Relaxed structures from a DFT study of the reaction Al(CH3)3(g) + H* → Al(CH3)2* + CH4(g) (exchange with a surface group; the molecule's C atom bonds to the surface group's H atom, and the rest of the molecule stays on the surface) at a surface N adatom on H-covered GaN(0001)-2×2 with N adatoms

They can include metastable forms and reference structures, such as a clean host or a free molecule. Learned potentials proposed many of the starting structures, and made any amorphous part.

A slab (AlB3C3F9Ga48H24N51), relaxed in r2SCAN+rVV10 with the first 45 atoms held:
139
Lattice="11.0051 0 0 -5.5026 9.5307 0 0 0 27.5" pbc="T T F"
F 3.091 1.156 6
F 8.459 2.099 6
F -0.544 3.099 6
F -2.412 4.332 6
F 2.956 5.276 6
F 4.958 6.276 6
F 3.091 7.509 6
F -2.546 8.453 6
F -0.544 9.453 6
B 3.668 0 6.457
B -1.834 3.177 6.457
B 3.668 6.354 6.457
H 9.171 0 6.987
H 0.917 1.588 6.987
H 6.42 1.588 6.987
H 3.668 3.177 6.987
H 0.917 4.765 6.987
H 6.42 4.765 6.987
H -1.834 6.354 6.987
H -4.585 7.942 6.987
H 0.917 7.942 6.987
N 3.668 0 7.997
N 9.171 0 7.997
N 0.917 1.588 7.997
N 6.42 1.588 7.997
N -1.834 3.177 7.997
N 3.668 3.177 7.997
N 0.917 4.765 7.997
N 6.42 4.765 7.997
N -1.834 6.354 7.997
N 3.668 6.354 7.997
N -4.585 7.942 7.997
N 0.917 7.942 7.997
Ga 1.834 0 8.635
Ga 7.337 0 8.635
Ga -0.917 1.588 8.635
Ga 4.586 1.588 8.635
Ga 1.834 3.177 8.635
Ga 7.337 3.177 8.635
Ga -0.917 4.765 8.635
Ga 4.585 4.765 8.635
Ga -3.668 6.354 8.635
Ga 1.834 6.354 8.635
Ga -0.917 7.942 8.635
Ga 4.585 7.942 8.635
N 7.332 0.001 10.572
N 4.589 1.599 10.572
N 10.077 1.587 10.571
N 1.842 3.191 10.576
N 7.327 3.172 10.584
N -0.91 4.774 10.572
N 4.576 4.765 10.582
N 1.839 6.345 10.582
N -3.665 6.351 10.572
N -0.916 7.932 10.584
N 4.585 7.943 10.574
N -3.664 9.52 10.571
Ga 3.683 0.009 11.214
Ga 0.916 1.586 11.173
Ga 6.406 1.587 11.24
Ga -1.834 3.194 11.214
Ga 3.684 3.174 11.249
Ga 0.906 4.778 11.249
Ga 6.404 4.763 11.217
Ga -1.828 6.342 11.24
Ga 0.924 7.927 11.217
Ga 6.41 7.939 11.224
Ga 3.67 9.521 11.224
Ga 3.672 6.361 11.251
N 0.913 1.582 13.077
N 6.386 4.765 13.14
N 0.934 7.912 13.14
N 3.7 0.018 13.169
N 6.396 1.581 13.192
N -1.834 3.213 13.169
N 3.691 3.165 13.206
N 0.895 4.779 13.206
N -1.829 6.329 13.192
N 3.683 6.379 13.221
N 6.412 7.939 13.16
N 3.67 9.523 13.161
Ga 1.841 0.015 13.732
Ga -0.908 1.601 13.732
Ga 1.82 3.152 13.735
Ga 7.319 3.193 13.775
Ga 7.319 6.333 13.776
Ga -0.894 7.935 13.775
Ga 1.824 9.505 13.777
Ga 4.587 1.584 13.928
Ga -0.922 4.765 13.928
Ga 4.579 4.776 13.87
Ga 1.846 6.353 13.87
Ga 4.606 7.978 13.898
N 1.852 0.041 15.627
N -0.891 1.624 15.628
N 1.795 3.109 15.609
N 7.291 3.211 15.677
N 7.297 6.301 15.679
N -0.864 7.92 15.677
N 1.809 9.47 15.68
N 4.554 4.787 15.824
N 1.869 6.338 15.824
N 4.651 8.056 15.933
N 4.587 1.578 16.107
N -0.927 4.762 16.107
Ga 0.899 1.558 16.33
Ga 9.1 0.171 16.386
Ga 6.585 1.575 16.445
Ga 9.074 3.046 16.433
Ga 6.407 4.754 16.45
Ga -1.928 6.49 16.444
Ga -4.402 7.967 16.386
Ga -1.899 9.381 16.432
Ga 3.527 3.264 16.461
Ga 1.064 4.687 16.461
Ga 3.708 6.423 16.531
Ga 0.914 7.925 16.451
N 8.271 1.587 17.641
N -2.762 7.957 17.64
H 0.872 1.509 17.916
N 2.322 4.019 17.989
H 6.51 4.744 18.021
H 0.853 8.008 18.023
H 1.82 3.153 18.223
C 3.805 6.589 18.524
H 8.28 1.576 18.657
H -2.778 7.959 18.656
H 4.411 5.772 18.946
H 2.795 6.692 18.95
H 4.322 7.494 18.856
Al 2.748 4.719 19.66
H 5.026 3.52 19.917
H 0.581 6.09 19.999
C 4.207 3.801 20.587
C 1.248 5.505 20.639
H 3.843 2.876 21.05
H 0.639 4.719 21.1
H 4.641 4.4 21.392
H 1.572 6.162 21.452

A slab (AlB3C3F9Ga48H24N51), relaxed in r2SCAN+rVV10 with the first 45 atoms held:
139
Lattice="11.0051 0 0 -5.5026 9.5307 0 0 0 27.5" pbc="T T F"
F 3.091 1.156 6
F 8.459 2.099 6
F -0.544 3.099 6
F -2.412 4.332 6
F 2.956 5.276 6
F 4.958 6.276 6
F 3.091 7.509 6
F -2.546 8.453 6
F -0.544 9.453 6
B 3.668 0 6.457
B -1.834 3.177 6.457
B 3.668 6.354 6.457
H 9.171 0 6.987
H 0.917 1.588 6.987
H 6.42 1.588 6.987
H 3.668 3.177 6.987
H 0.917 4.765 6.987
H 6.42 4.765 6.987
H -1.834 6.354 6.987
H -4.585 7.942 6.987
H 0.917 7.942 6.987
N 3.668 0 7.997
N 9.171 0 7.997
N 0.917 1.588 7.997
N 6.42 1.588 7.997
N -1.834 3.177 7.997
N 3.668 3.177 7.997
N 0.917 4.765 7.997
N 6.42 4.765 7.997
N -1.834 6.354 7.997
N 3.668 6.354 7.997
N -4.585 7.942 7.997
N 0.917 7.942 7.997
Ga 1.834 0 8.635
Ga 7.337 0 8.635
Ga -0.917 1.588 8.635
Ga 4.586 1.588 8.635
Ga 1.834 3.177 8.635
Ga 7.337 3.177 8.635
Ga -0.917 4.765 8.635
Ga 4.585 4.765 8.635
Ga -3.668 6.354 8.635
Ga 1.834 6.354 8.635
Ga -0.917 7.942 8.635
Ga 4.585 7.942 8.635
N 7.332 0.001 10.572
N 4.589 1.599 10.572
N 10.077 1.587 10.571
N 1.842 3.191 10.576
N 7.327 3.172 10.584
N -0.91 4.774 10.572
N 4.576 4.765 10.582
N 1.839 6.345 10.582
N -3.665 6.351 10.572
N -0.915 7.932 10.583
N 4.586 7.943 10.574
N -3.664 9.52 10.571
Ga 3.683 0.009 11.214
Ga 0.916 1.586 11.173
Ga 6.406 1.587 11.241
Ga -1.834 3.195 11.214
Ga 3.684 3.174 11.249
Ga 0.906 4.777 11.249
Ga 6.404 4.763 11.217
Ga -1.828 6.342 11.24
Ga 0.924 7.927 11.217
Ga 6.41 7.939 11.224
Ga 3.67 9.522 11.224
Ga 3.672 6.36 11.251
N 0.913 1.582 13.077
N 6.386 4.765 13.14
N 0.934 7.913 13.14
N 3.7 0.018 13.169
N 6.396 1.581 13.192
N -1.834 3.213 13.169
N 3.691 3.165 13.206
N 0.896 4.779 13.206
N -1.829 6.329 13.192
N 3.683 6.379 13.221
N 6.412 7.939 13.16
N 3.67 9.523 13.161
Ga 1.841 0.015 13.732
Ga -0.907 1.601 13.732
Ga 1.82 3.153 13.735
Ga 7.319 3.194 13.776
Ga 7.32 6.333 13.776
Ga -0.893 7.935 13.775
Ga 1.825 9.505 13.777
Ga 4.587 1.584 13.929
Ga -0.922 4.765 13.928
Ga 4.58 4.776 13.87
Ga 1.847 6.354 13.87
Ga 4.606 7.978 13.898
N 1.852 0.041 15.628
N -0.89 1.624 15.627
N 1.795 3.109 15.609
N 7.291 3.212 15.678
N 7.297 6.302 15.68
N -0.864 7.92 15.677
N 1.809 9.47 15.681
N 4.555 4.787 15.825
N 1.869 6.338 15.824
N 4.651 8.056 15.932
N 4.588 1.578 16.107
N -0.927 4.762 16.107
Ga 0.9 1.558 16.33
Ga 9.101 0.171 16.385
Ga 6.586 1.575 16.445
Ga 9.075 3.046 16.433
Ga -1.929 6.491 16.444
Ga -4.402 7.967 16.385
Ga -1.899 9.381 16.433
Ga 3.527 3.264 16.46
Ga 1.064 4.688 16.46
Ga 6.407 4.754 16.452
Ga 3.708 6.423 16.532
Ga 0.914 7.924 16.451
N 8.274 1.587 17.64
N -2.762 7.957 17.64
H 0.873 1.51 17.917
N 2.324 4.021 17.99
H 6.512 4.746 18.023
H 0.851 8.005 18.023
H 1.82 3.155 18.223
C 3.805 6.594 18.523
H 8.287 1.574 18.656
H -2.776 7.959 18.656
H 4.421 5.784 18.945
H 4.315 7.504 18.85
H 2.797 6.688 18.952
Al 2.773 4.702 19.663
H 5.051 3.492 19.855
H 0.631 6.095 20.071
C 4.258 3.788 20.549
C 1.29 5.471 20.681
H 3.907 2.873 21.039
H 0.668 4.677 21.109
H 4.724 4.399 21.328
H 1.631 6.084 21.521

A slab (AlB3C2F9Ga48H20N51), relaxed in r2SCAN+rVV10 with the first 45 atoms held:
134
Lattice="11.0051 0 0 -5.5026 9.5307 0 0 0 27.5" pbc="T T F"
F 3.091 1.156 6
F 8.459 2.099 6
F -0.544 3.099 6
F -2.412 4.332 6
F 2.956 5.276 6
F 4.958 6.276 6
F 3.091 7.509 6
F -2.546 8.453 6
F -0.544 9.453 6
B 3.668 0 6.457
B -1.834 3.177 6.457
B 3.668 6.354 6.457
H 9.171 0 6.987
H 0.917 1.588 6.987
H 6.42 1.588 6.987
H 3.668 3.177 6.987
H 0.917 4.765 6.987
H 6.42 4.765 6.987
H -1.834 6.354 6.987
H -4.585 7.942 6.987
H 0.917 7.942 6.987
N 3.668 0 7.997
N 9.171 0 7.997
N 0.917 1.588 7.997
N 6.42 1.588 7.997
N -1.834 3.177 7.997
N 3.668 3.177 7.997
N 0.917 4.765 7.997
N 6.42 4.765 7.997
N -1.834 6.354 7.997
N 3.668 6.354 7.997
N -4.585 7.942 7.997
N 0.917 7.942 7.997
Ga 1.834 0 8.635
Ga 7.337 0 8.635
Ga -0.917 1.588 8.635
Ga 4.586 1.588 8.635
Ga 1.834 3.177 8.635
Ga 7.337 3.177 8.635
Ga -0.917 4.765 8.635
Ga 4.585 4.765 8.635
Ga -3.668 6.354 8.635
Ga 1.834 6.354 8.635
Ga -0.917 7.942 8.635
Ga 4.585 7.942 8.635
N 7.341 0.009 10.571
N 4.588 1.594 10.573
N 10.081 1.582 10.58
N 1.839 3.184 10.572
N 7.335 3.167 10.58
N -0.915 4.771 10.572
N 4.58 4.759 10.58
N 1.832 6.345 10.58
N -3.664 6.362 10.572
N -0.924 7.937 10.58
N 4.589 7.949 10.572
N -3.67 9.521 10.58
Ga 3.675 0.011 11.225
Ga 0.916 1.586 11.197
Ga 6.406 1.589 11.242
Ga -1.828 3.187 11.225
Ga 3.676 3.166 11.241
Ga 0.903 4.765 11.24
Ga 6.42 4.764 11.197
Ga -1.826 6.343 11.242
Ga 3.676 6.365 11.223
Ga 0.916 7.942 11.195
Ga 6.406 7.943 11.241
Ga 3.675 9.519 11.242
N 0.917 1.588 13.109
N 6.423 4.767 13.109
N 0.916 7.947 13.106
N 3.682 0.024 13.185
N 6.394 1.588 13.194
N -1.82 3.2 13.183
N 3.68 3.156 13.193
N 0.892 4.762 13.19
N -1.822 6.333 13.194
N 3.684 6.376 13.181
N 6.395 7.941 13.192
N 3.679 9.509 13.194
Ga 1.826 0.016 13.777
Ga -0.898 1.59 13.778
Ga 1.824 3.158 13.78
Ga 7.331 3.194 13.777
Ga 4.607 4.767 13.775
Ga 7.328 6.337 13.783
Ga 1.826 6.372 13.764
Ga -0.898 7.945 13.779
Ga 1.823 9.515 13.784
Ga 4.584 1.589 13.936
Ga -0.918 4.765 13.934
Ga 4.585 7.942 13.934
N 1.812 0.035 15.678
N -0.874 1.589 15.679
N 1.809 3.132 15.682
N 7.32 3.214 15.678
N 4.637 4.767 15.678
N 7.316 6.316 15.684
N 1.81 6.399 15.659
N -0.873 7.948 15.683
N 1.809 9.495 15.687
N 4.582 1.597 16.125
N -0.914 4.768 16.114
N 4.584 7.942 16.114
Ga 0.915 1.582 16.419
Ga 3.576 3.34 16.444
Ga 1.091 4.77 16.435
Ga 6.425 4.763 16.419
Ga 3.58 6.207 16.435
Ga 0.919 7.938 16.411
Ga 9.088 0.145 16.451
Ga 6.585 1.594 16.453
Ga 9.092 3.035 16.451
Ga -1.916 6.5 16.451
Ga -4.42 7.941 16.452
Ga -1.919 9.391 16.453
N 8.256 1.592 17.666
N 2.732 4.803 17.681
N -2.751 7.944 17.666
H 0.921 1.574 17.994
H 6.425 4.751 17.994
H 0.944 7.89 17.993
H 8.261 1.596 18.682
H -2.756 7.942 18.682
Al 2.568 5.071 19.458
H 0.575 3.501 19.868
H 4.938 5.934 19.936
H 3.745 7.185 20.241
C 0.958 4.408 20.345
H 0.161 5.159 20.28
C 3.948 6.115 20.364
H 1.094 4.196 21.409
H 4.007 5.933 21.44
